Relaxed structures from a DFT study of interstitial H in amorphous In-Ga-Zn oxide (In:Ga:Zn = 2:1:1)

They can include metastable forms and reference structures, such as a clean host or a free molecule. Learned potentials proposed many of the starting structures, and made any amorphous part.

A periodic cell (Ga18In36O99Zn18), relaxed in r2SCAN:
171
Lattice="13.0015 0 0 0 13.0015 0 0 0 13.0015" pbc="T T T"
O 3.266 1.759 0.033
O 12.051 6.345 0.065
Zn 7.153 2.963 0.205
In 2.766 3.696 0.209
O 0.729 4.172 0.3
Ga 2.318 12.229 0.426
O 7.751 6.249 0.545
In 1.091 6.394 0.575
O 3.935 10.866 0.608
O 6.589 1.142 0.682
Ga 7.869 8.103 0.685
O 9.608 8.738 0.685
In 3.737 8.783 0.714
O 11.295 11.321 0.659
In 9.628 12.543 0.669
O 5.637 4.089 0.88
O 3.143 5.611 0.936
Ga 9.191 5.16 0.959
O 5.295 7.501 1.03
Zn 4.698 1.388 1.217
O 1.838 8.253 1.205
O 11.377 3.551 1.344
Ga 10.041 2.346 1.501
O 8.51 3.516 1.622
O 1.153 11.161 1.566
O 12.114 8.593 1.793
O 3.233 0.037 1.875
Zn 7.245 10.845 1.879
In 12.575 12.611 1.921
Ga 0.763 9.425 2.057
O 10.643 0.722 2.226
O 7.248 8.941 2.247
O 2.423 3.319 2.339
In 10.481 9.885 2.255
In 0.193 3.575 2.401
O 10.011 5.904 2.416
O 9.029 11.397 2.389
Zn 6.933 0.769 2.71
O 0.976 5.716 2.691
O 0.398 1.378 2.805
Ga 2.88 5.1 2.798
In 4.203 11.382 2.773
Zn 2.405 1.462 2.928
O 5.484 2.107 2.896
In 6.138 4.107 2.939
Zn 11.307 7.21 2.92
O 6.162 11.989 2.934
O 4.103 9.203 3.05
In 5.636 7.714 3.09
O 4.628 5.684 3.436
O 11.637 11.3 3.526
O 7.38 5.596 3.706
Ga 9.174 5.242 3.903
O 9.951 8.596 3.874
O 0.902 9.33 3.897
O 8.354 1.03 3.956
In 9.778 12.399 4.089
O 9.977 3.653 4.353
O 3.245 1.151 4.582
O 12.905 3.443 4.678
O 2.44 4.753 4.685
In 0.962 6.434 4.697
O 11.901 6.539 4.717
Zn 8.263 9.271 4.678
O 3.47 11.368 4.725
In 12.729 1.206 4.841
Zn 5.016 1.771 4.788
O 0.724 12.3 4.836
In 2.83 9.406 4.918
Ga 12.924 10.613 4.87
O 6.557 8.072 4.992
Ga 9.352 2.088 5.101
O 5.884 3.584 5.117
O 10.762 0.866 5.275
O 2.672 7.375 5.258
O 8.483 11.168 5.27
Zn 11.456 4.573 5.369
In 4.362 4.996 5.511
Ga 2.453 12.77 5.49
O 9.386 6.111 5.573
Zn 7.403 6.395 5.583
Zn 6.829 11.981 5.739
In 10.616 7.973 5.848
O 5.818 0.508 6.011
O 11.789 9.748 6.08
O 1.257 1.426 6.232
In 1.48 3.557 6.259
O 1.422 10.198 6.48
O 8.727 8.662 6.61
O 8.648 2.381 6.743
O 3.579 3.43 6.735
Zn 6.971 3.361 6.709
O 0.976 5.826 6.793
O 3.889 9.091 6.832
In 5.891 8.648 6.927
O 4.811 6.336 7.056
O 7.342 5.284 7.208
O 11.268 4.567 7.305
O 6.619 10.585 7.252
In 2.813 7.04 7.354
O 2.984 12.613 7.378
In 8.896 10.396 7.689
In 9.354 5.47 7.808
In 4.924 0.726 7.855
O 10.71 7.135 7.942
In 12.85 10.303 7.893
In 2.945 10.559 7.994
O 9.431 12.313 8.135
O 12.641 12.467 8.083
In 1.261 0.852 8.248
O 0.483 2.925 8.206
O 6.468 2.324 8.3
In 12.608 6.029 8.339
In 8.275 1.05 8.393
Ga 3.733 3.625 8.536
O 2.506 4.995 8.777
O 10.893 10.13 8.759
O 6.478 12.766 8.838
O 3.419 1.802 8.903
In 11.461 3.185 8.943
In 6.107 5.97 8.89
O 6.144 8.049 8.912
Ga 11.057 12.628 9.002
O 10.438 1.41 9.127
O 12.887 7.991 9.106
Ga 6.27 10.983 9.154
O 2.928 7.708 9.288
Ga 11.062 8.394 9.342
O 9.542 4.038 9.41
O 1.388 10.387 9.366
O 4.478 10.481 9.441
O 5.188 4.213 9.478
O 7.882 10.104 9.677
O 8.07 6.228 9.755
Zn 1.188 3.667 9.91
Ga 6.37 2.81 10.138
O 12.515 4.767 10.059
Zn 4.626 8.421 10.114
O 1.193 1.348 10.336
Zn 8.078 8.108 10.315
O 7.992 1.466 10.502
In 3.077 5.854 10.595
In 1.388 8.673 10.589
Ga 8.692 4.847 10.822
O 10.084 8.004 10.794
O 11.594 12.584 10.85
In 3.249 1.394 11.017
O 5.336 1.588 11.038
O 5.018 6.497 11.002
Zn 9.857 1.761 11.075
O 2.739 3.753 11.096
O 5.907 11.419 11.248
O 11.737 2.45 11.342
O 7.171 3.956 11.445
Ga 12.805 0.927 11.459
Ga 4.136 10.937 11.487
O 1.597 6.834 11.589
O 3.507 9.175 11.592
O 2.947 12.328 11.637
Zn 7.568 10.343 11.658
In 6.785 0.242 11.785
O 12.758 9.378 11.781
O 7.186 8.537 12.028
Zn 12.297 11.174 11.98
In 11.921 4.386 12.269
O 9.825 4.815 12.256
In 11.252 8.147 12.563
In 5.742 5.865 12.842
O 0.496 0.044 12.936
O 9.428 1.477 12.941
O 7.918 11.716 12.904
